Relaxed structures from a DFT study of an O vacancy near the interface of Al2O3 on Ge(001)

They can include metastable forms and reference structures, such as a clean host or a free molecule. Learned potentials proposed many of the starting structures, and made any amorphous part.

A reaction's end (Al52Ge96H5O89, charge +1), relaxed in HSE06:
242
Lattice="11.3521 0 0 0 11.3521 0 0.9681 0.4424 29.8057" pbc="T T T"
O 8.523 8.723 0.079
Ge 5.013 10.528 0.443
Ge 2.052 1.946 0.514
Ge 4.383 4.217 0.477
Ge 7.462 1.392 0.695
Ge 10.589 4.842 0.741
Ge 1.062 6.515 0.814
Ge 7.461 7.425 0.819
Ge 9.871 9.687 0.869
Ge 3.336 0.279 1.88
Ge 5.955 2.902 1.911
Ge 0.294 2.999 1.925
Ge 3.066 5.707 1.96
Ge 5.833 8.76 1.993
Ge 8.835 5.819 2.093
Ge 0.226 8.441 2.072
Ge 8.762 11.382 2.193
Ge 1.753 10.075 3.211
Ge 4.469 7.207 3.335
Ge 10.286 1.506 3.385
Ge 7.333 4.363 3.361
Ge 4.623 1.548 3.492
Ge 1.756 4.262 3.467
Ge 7.337 9.957 3.549
Ge 10.18 7.186 3.617
Ge 0.36 0.074 4.768
Ge 8.795 2.92 4.77
Ge 5.929 5.796 4.778
Ge 3.077 8.629 4.756
Ge 5.972 0.081 4.904
Ge 3.151 2.885 4.903
Ge 0.305 5.695 4.865
Ge 8.765 8.592 4.975
Ge 10.213 4.293 6.246
Ge 4.557 4.358 6.246
Ge 1.699 7.178 6.231
Ge 4.516 9.988 6.234
Ge 10.257 10.043 6.245
Ge 1.73 1.443 6.283
Ge 7.416 1.506 6.266
Ge 7.343 7.135 6.3
Ge 0.275 2.872 7.659
Ge 5.968 2.92 7.661
Ge 8.796 5.702 7.666
Ge 3.125 5.753 7.654
Ge 0.271 8.57 7.658
Ge 5.926 8.581 7.67
Ge 3.138 11.372 7.693
Ge 8.837 11.435 7.678
Ge 4.563 1.463 9.087
Ge 10.23 1.486 9.116
Ge 1.713 4.292 9.069
Ge 7.388 4.305 9.094
Ge 4.537 7.147 9.081
Ge 10.215 7.123 9.087
Ge 1.706 9.952 9.079
Ge 7.387 9.99 9.07
Ge 3.11 2.847 10.507
Ge 8.775 2.882 10.516
Ge 5.973 5.742 10.477
Ge 11.651 5.694 10.506
Ge 3.091 8.507 10.489
Ge 8.766 8.525 10.491
Ge 6.007 11.424 10.519
Ge 11.678 11.404 10.47
Ge 4.527 9.946 11.821
Ge 10.233 9.979 11.799
Ge 4.569 4.296 11.852
Ge 10.21 4.274 11.919
Ge 1.707 1.413 11.976
Ge 7.399 1.498 12.003
Ge 1.724 7.082 11.962
Ge 7.353 7.112 11.97
Ge 11.615 8.582 13.232
Ge 5.863 8.561 13.307
Ge 3.197 11.306 13.329
Ge 8.9 11.361 13.279
Ge 11.543 2.792 13.367
Ge 5.924 2.968 13.381
Ge 3.173 5.599 13.351
Ge 8.802 5.665 13.368
Ge 7.32 10.055 14.572
Ge 1.729 4.124 14.737
Ge 10.196 7.235 14.664
Ge 1.691 9.889 14.718
Ge 4.583 1.422 14.758
Ge 4.543 7.052 14.799
Ge 10.268 1.291 14.922
Ge 7.489 4.192 14.902
Ge 6.499 0.522 15.948
Ge 11.743 5.811 15.866
Ge 2.517 2.058 15.951
Ge 8.624 8.63 15.986
Ge 6.415 6.046 16.085
Ge 2.821 8.24 16.122
Ge 8.36 2.218 16.161
Ge 0.716 11.512 16.286
O 7.557 7.324 16.662
O 1.493 7.01 16.816
H 11.018 5.201 17.083
O 9.119 9.615 17.322
O 3.499 9.111 17.44
H 6.147 11.501 17.371
O 6.102 3.315 17.566
O 2.859 2.49 17.781
O 5.966 6.039 17.855
O 11.887 10.985 17.944
O 8.69 2.345 17.955
O 6.374 9.275 18.126
H 3.71 2.185 18.156
Al 1.037 6.755 18.59
Al 6.648 7.579 18.576
Al 5.664 4.531 18.681
Al 4.698 9.215 18.661
Al 6.971 2.38 18.842
O 1.876 5.134 18.787
Al 1.717 3.322 18.868
O 11.348 3.159 19.033
Al 8.517 9.499 18.972
O 5.706 1.261 19.189
O 1.324 8.312 19.212
O 10.762 6.258 19.324
Al 11.823 9.821 19.306
O 8.203 7.752 19.377
Al 9.793 2.248 19.542
O 5.079 7.778 19.617
O 10.174 9.257 19.782
O 4.448 4.755 19.871
O 4.4 10.432 19.907
O 6.789 3.929 19.993
O 7.719 10.673 20.027
Al 11.03 4.676 20.144
O 8.081 1.847 20.196
Al 6.011 11.269 20.176
Al 9.83 7.545 20.335
O 2.501 3.147 20.396
Al 2.784 5.015 20.404
O 10.257 0.772 20.572
O 9.621 3.787 20.645
O 1.374 10.763 20.661
O 2.999 6.626 21.143
Al 3.097 10.537 21.112
O 1.018 5.086 21.222
Al 8.498 0.371 21.342
Al 5.623 4.461 21.324
Al 4.57 7.604 21.318
Al 8.132 3.204 21.41
Al 11.616 0.471 21.655
O 5.653 6.189 21.712
O 11.149 7.458 21.722
O 8.772 7.017 21.791
Al 1.389 6.705 21.92
O 6.238 11.538 21.947
O 3.444 0.705 22.042
Al 2.715 2.432 21.997
O 3.509 9.057 22.03
O 6.239 8.543 22.127
O 4.52 3.356 22.164
Al 7.081 7.012 22.314
O 0.957 1.923 22.353
O 7.175 4.269 22.425
O 8.611 1.796 22.478
O 8.491 10.398 22.671
Al 4.918 0.639 23.065
Al 10.014 7.137 23.062
Al 6.761 9.903 23.126
O 11.272 10.917 23.151
O 2.54 3.279 23.592
O 1.669 6.721 23.584
Al 3.85 9.121 23.791
Al 4.262 3.487 23.927
O 5.119 10.42 23.865
O 7.407 6.473 23.971
Al 9.753 10.294 23.98
Al 0.843 2.705 24.096
Al 8.801 1.893 24.193
Al 7.091 4.622 24.175
O 10.35 5.81 24.22
O 9.97 8.491 24.172
O 4.815 1.843 24.337
O 10.256 2.906 24.394
O 4.418 7.632 24.381
O 7.341 2.798 24.613
O 5.278 4.82 24.575
Al 1.031 10.942 24.58
Al 12.087 5.95 24.729
O 2.577 10.056 24.657
O 7.127 9.149 24.837
O 9 11.642 24.95
O 1.282 1.256 25.085
O 12.145 4.265 25.202
Al 9.922 4.402 25.394
Al 7.627 7.502 25.391
Al 4.868 6.394 25.465
O 11.175 10.095 25.569
O 8.145 4.732 25.709
Al 10.69 8.283 25.939
Al 5.16 1.479 26.082
O 11.994 7.011 26.137
O 6.565 0.397 26.178
Al 6.41 9.998 26.284
Al 7.288 3.253 26.37
O 9.03 7.66 26.415
Al 3.226 10.172 26.389
O 3.698 0.604 26.483
O 6.317 6.919 26.477
O 2.73 3.129 26.66
O 3.735 5.906 26.731
Al 8.383 11.714 26.707
Al 2.102 1.466 26.799
O 5.631 2.994 26.83
O 4.862 9.619 26.945
O 8.466 2.161 26.987
Al 12.224 3.857 26.98
O 2.74 8.527 26.975
O 10.412 4.05 27.059
O 1.664 10.983 27.224
Al 2.112 6.859 27.278
O 7.914 9.987 27.312
Al 11.241 10.591 27.435
O 9.973 0.413 27.547
O 11.916 2.192 27.52
Al 3.422 4.377 27.626
O 10.692 8.93 27.646
Al 10.113 2.283 27.791
O 1.739 5.115 27.869
Al 8.964 8.685 27.951
Al 6.37 6.836 28.288
Al 3.85 8.619 28.448
O 6.221 5.201 28.885
O 7.977 7.472 28.895
H 5.557 10.462 28.898
O 2.582 1.362 28.977
O 2.516 7.338 28.982
Al 2.104 11.043 28.993
O 5.219 7.796 29.071
H 10.969 5 29.178
O 11.744 10.793 29.305
O 3.93 3.771 29.368
O 9.606 2.567 29.468
O 3.275 9.937 29.452
O 7.3 0.71 29.704
